Relaxed surfaces of ZnIn11N12 (P31m)

Miller indices refer to the conventional cell with roughly a = 6.1 Å, c = 11.4 Å. A slab's termination, or an adsorbate's site, needn't be the most stable one. Unless it was free, the lattice is the bulk crystal's, which may come from another functional.

A (0001) slab (11 In, 12 N and 1 Zn atoms), relaxed in r2SCAN with the first 12 atoms held:
24
Lattice="6.0985 0 0 -3.0493 5.2815 0 0 0 23.6811" pbc="T T F"
N 2.034 0 10.089
N -1.017 1.762 10.089
N 2.032 3.52 10.089
In 0 0 10.786
In 3.049 1.76 10.801
In 0 3.521 10.801
N 0 0 12.936
N 3.049 1.76 12.974
N 0 3.521 12.974
In 2.013 0 13.693
In -1.006 1.743 13.693
In 2.043 3.539 13.693
N 0 0 7.446
N 3.049 1.76 7.438
N 0 3.521 7.438
In 2.034 0 7.835
In -1.017 1.762 7.835
In 2.032 3.52 7.835
N 1.95 0 15.981
N -0.975 1.689 15.981
N 2.074 3.593 15.981
Zn 0 0 16.198
In 3.049 1.76 16.379
In 0 3.521 16.379

A (11-20) slab (44 In, 48 N and 4 Zn atoms), relaxed in r2SCAN with the first 48 atoms held:
96
Lattice="10.563 0 0 0 11.3883 0 0 0 24.5871" pbc="T T F"
N 5.281 10.739 10.219
In 1.738 2.803 10.315
In 5.281 2.803 10.276
In 8.825 2.803 10.315
N 1.762 4.98 10.301
N 5.281 4.98 10.304
N 8.801 4.98 10.301
In 1.743 8.584 10.312
In 5.281 8.584 10.282
In 8.82 8.584 10.312
N 1.689 10.739 10.344
N 8.874 10.739 10.344
Zn 0 0.014 11.319
N 0 2.061 11.319
N 3.521 2.147 11.319
N 7.042 2.147 11.319
In 0 5.677 11.319
In 3.521 5.692 11.319
In 7.042 5.692 11.319
N 0 7.827 11.319
N 3.521 7.865 11.319
N 7.042 7.865 11.319
In 3.521 11.375 11.319
In 7.042 11.375 11.319
In 0 2.803 13.326
In 0 8.584 13.331
N 0 10.739 13.269
In 3.543 2.803 13.364
In 7.02 2.803 13.364
N 0 4.98 13.353
N 3.52 4.98 13.351
N 7.043 4.98 13.351
In 3.539 8.584 13.362
In 7.024 8.584 13.362
N 3.593 10.739 13.393
N 6.97 10.739 13.393
Zn 5.281 0.014 14.368
N 1.76 2.147 14.368
N 5.281 2.061 14.368
N 8.802 2.147 14.368
In 1.76 5.692 14.368
In 5.281 5.677 14.368
In 8.802 5.692 14.368
N 5.281 7.827 14.368
N 1.76 7.865 14.368
N 8.802 7.865 14.368
In 1.76 11.375 14.368
In 8.802 11.375 14.368
N 3.523 4.967 7.228
N 7.04 4.967 7.228
N 0 5.063 7.212
N 0 10.704 7.228
In 0 3.033 7.434
N 3.603 10.782 7.418
N 6.96 10.782 7.418
In 3.547 2.931 7.467
In 7.016 2.931 7.467
In 0 8.668 7.454
In 3.543 8.741 7.493
In 7.02 8.741 7.493
N 5.281 2.023 8.231
N 1.739 2.13 8.213
N 8.824 2.13 8.213
In 5.281 5.637 8.177
In 1.779 5.657 8.186
In 8.784 5.657 8.186
N 1.778 7.821 8.224
N 5.281 7.792 8.216
N 8.785 7.821 8.224
In 1.742 11.371 8.239
In 8.821 11.371 8.239
Zn 5.281 11.382 8.251
N 5.281 10.684 16.345
N 1.689 10.693 16.439
N 8.874 10.693 16.439
In 1.751 2.776 16.486
In 5.281 2.777 16.452
In 8.812 2.776 16.486
N 1.764 4.941 16.451
N 5.281 4.947 16.451
N 8.799 4.941 16.451
In 5.281 8.547 16.46
In 1.739 8.551 16.498
In 8.824 8.551 16.498
Zn 0 0.119 17.022
In 3.508 0.116 17.138
In 7.055 0.116 17.138
In 0 5.823 17.206
In 3.521 5.844 17.21
In 7.041 5.844 17.21
N 0 1.995 17.323
N 3.524 2.148 17.434
N 7.039 2.148 17.434
N 0 7.837 17.447
N 3.52 7.874 17.417
N 7.043 7.874 17.417

A (10-10) slab (22 In, 24 N and 2 Zn atoms), relaxed in r2SCAN with the first 16 atoms held:
48
Lattice="6.0985 0 0 0 11.3883 0 0 0 23.2143" pbc="T T F"
N 0 2.147 10.691
In 2.046 2.803 10.713
N 2.032 4.98 10.69
In 0 5.692 10.691
N 0 7.865 10.691
In 2.043 8.584 10.709
In 0 11.375 10.691
N 2.074 10.739 10.763
Zn 3.049 0.014 12.451
N 3.049 2.061 12.451
In 5.056 2.803 12.451
N 5.084 4.98 12.451
In 3.049 5.677 12.451
N 3.049 7.827 12.451
In 5.062 8.584 12.451
N 4.999 10.739 12.451
N 2.062 4.928 7.105
N 6.044 7.809 7.103
N 6.067 1.98 7.175
In 1.822 2.88 7.33
In 0.178 5.778 7.318
In 1.817 8.672 7.318
N 1.92 10.722 7.287
Zn 0.207 0.116 7.523
N 3.052 2.146 8.91
In 5.085 2.803 8.871
N 5.08 4.974 8.897
In 3.047 5.662 8.868
N 3.031 7.839 8.891
In 5.066 8.545 8.858
N 5.121 10.708 8.886
In 3.08 11.379 8.93
N 2.064 10.708 14.122
N 0 2.146 14.245
In 2.04 2.799 14.235
N 2.035 4.971 14.241
N 0.003 7.836 14.226
In 2.029 8.56 14.24
In 0.027 11.371 14.208
In 0.009 5.672 14.261
In 3.231 0.105 15.716
In 4.914 2.955 15.828
In 3.214 5.81 15.815
In 4.923 8.653 15.816
N 3.012 2.138 16.027
N 5.119 5.001 16.04
N 3.011 7.854 16.014
N 5.138 10.698 15.992

A (11-21) slab (44 In, 48 N and 4 Zn atoms), relaxed in r2SCAN with the first 39 atoms held:
96
Lattice="10.563 0 0 -5.2815 11.7895 0 0 0 26.483" pbc="T T F"
In 1.76 0.776 11.013
Zn 5.281 0.802 11.006
In 8.802 0.776 11.013
N -1.762 6.125 11.684
N 1.762 6.125 11.684
N 5.281 6.126 11.687
N 0 9.138 11.931
N -3.521 9.175 11.921
N 3.521 9.175 11.921
In 5.281 4.015 12.223
In -1.738 4.025 12.261
In 1.738 4.025 12.261
In 0 7.061 12.487
In 3.521 7.076 12.483
In 7.042 7.076 12.483
N 5.281 0.666 13.061
N 1.689 0.698 13.181
N 8.874 0.698 13.181
N 0 3.569 13.422
N 3.521 3.651 13.4
N 7.042 3.651 13.4
In -3.539 10.398 13.708
In 0 10.39 13.679
In 3.539 10.398 13.708
Zn 0 1.591 13.951
In 3.521 1.564 13.959
In 7.042 1.564 13.959
N 0 6.914 14.632
N 3.52 6.914 14.63
N 7.043 6.914 14.63
N 5.281 9.927 14.876
N -1.76 9.964 14.866
N 1.76 9.964 14.866
In 0 4.804 15.169
In 3.543 4.814 15.206
In 7.02 4.814 15.206
In 5.281 7.85 15.432
In -1.76 7.864 15.428
In 1.76 7.864 15.428
N 0 10.923 7.256
N -3.605 11 7.357
N 3.605 11 7.357
In -3.544 9.018 7.964
In 0 8.952 7.969
In 3.544 9.018 7.964
In -1.778 11.606 8.11
In 1.778 11.606 8.11
Zn 5.281 11.498 8.169
N 0 5.446 8.679
N 3.52 5.389 8.701
N 7.043 5.389 8.701
N -1.775 8.388 8.947
N 1.775 8.388 8.947
N 5.281 8.351 8.945
In 0 3.544 9.425
In 3.545 3.496 9.468
In 7.018 3.496 9.468
In -1.772 6.269 9.471
In 1.772 6.269 9.471
In 5.281 6.251 9.464
N -1.688 11.741 10.242
N 1.688 11.741 10.242
N 5.281 11.683 10.154
N 5.281 2.749 10.41
N 1.749 2.841 10.388
N 8.814 2.841 10.388
In -1.746 9.643 10.814
In 1.746 9.643 10.814
In 5.281 9.615 10.789
N 0 1.254 16.145
N 3.569 1.435 16.171
N 6.994 1.435 16.171
N 5.281 4.344 16.436
N -1.776 4.417 16.355
N 1.776 4.417 16.355
Zn 5.281 2.36 16.534
In 1.722 2.331 16.65
In 8.841 2.331 16.65
In 5.281 10.925 16.842
In -1.782 11.13 16.771
In 1.782 11.13 16.771
N 5.281 7.719 17.506
N -1.584 7.598 17.557
N 1.584 7.598 17.557
N -3.478 10.374 17.829
N 3.478 10.374 17.829
N 0 10.828 17.87
In 0 8.822 18.122
In 5.281 5.625 18.212
In -1.686 5.524 18.294
In 1.686 5.524 18.294
In -3.438 8.331 18.363
In 3.438 8.331 18.363
N 0 4.431 18.837
N 3.476 6.239 19.155
N 7.087 6.239 19.155
